Relaxed surfaces of VMo2Ti2 (I4/mmm)

Miller indices refer to the conventional cell with roughly a = 3.1 Å, c = 15.7 Å. A slab's termination, or an adsorbate's site, needn't be the most stable one. Unless it was free, the lattice is the bulk crystal's, which may come from another functional.

A (001) slab (4 Mo, 4 Ti and 2 V atoms), relaxed in RPBE:
10
Lattice="3.1678 0 0 0 3.1678 0 0 0 28.742" pbc="T T F"
Ti 1.584 1.584 7.426
Mo 0 0 8.848
V 1.584 1.584 10.39
Mo 0 0 11.914
Ti 1.584 1.584 13.413
Ti 0 0 15.329
Mo 1.584 1.584 16.828
V 0 0 18.352
Mo 1.584 1.584 19.894
Ti 0 0 21.316

A (001) slab with CO added as an adsorbate (1 C, 16 Mo, 1 O, 16 Ti and 8 V atoms), relaxed in RPBE with the first 20 atoms held:
42
Lattice="6.3356 0 0 0 6.3356 0 0 0 28.742" pbc="T T F"
Ti 1.584 1.584 6.176
Ti 4.752 1.584 6.176
Ti 1.584 4.752 6.176
Ti 4.752 4.752 6.176
Mo 0 0 7.598
Mo 3.168 0 7.598
Mo 0 3.168 7.598
Mo 3.168 3.168 7.598
V 1.584 1.584 9.14
V 4.752 1.584 9.14
V 1.584 4.752 9.14
V 4.752 4.752 9.14
Mo 0 0 10.664
Mo 3.168 0 10.664
Mo 0 3.168 10.664
Mo 3.168 3.168 10.664
Ti 1.584 1.584 12.163
Ti 4.752 1.584 12.163
Ti 1.584 4.752 12.163
Ti 4.752 4.752 12.163
Ti 3.171 0.001 14.08
Ti 3.171 3.167 14.08
Ti 6.328 3.172 14.063
Ti 6.328 6.331 14.063
Mo 1.548 1.585 15.528
Mo 4.716 1.585 15.612
Mo 1.543 4.753 15.592
Mo 4.715 4.753 15.603
V 3.087 3.19 17.144
V 6.229 3.197 17.095
V 3.087 6.319 17.144
V 6.229 6.311 17.095
Mo 1.461 1.587 18.523
Mo 4.611 1.587 18.646
Mo 1.449 4.755 18.664
Mo 4.601 4.755 18.677
Ti 6.23 0.053 20.139
Ti 6.23 3.121 20.139
Ti 2.906 0.117 20.253
Ti 2.906 3.057 20.253
C 1.284 1.587 20.786
O 2.5 1.587 21.59
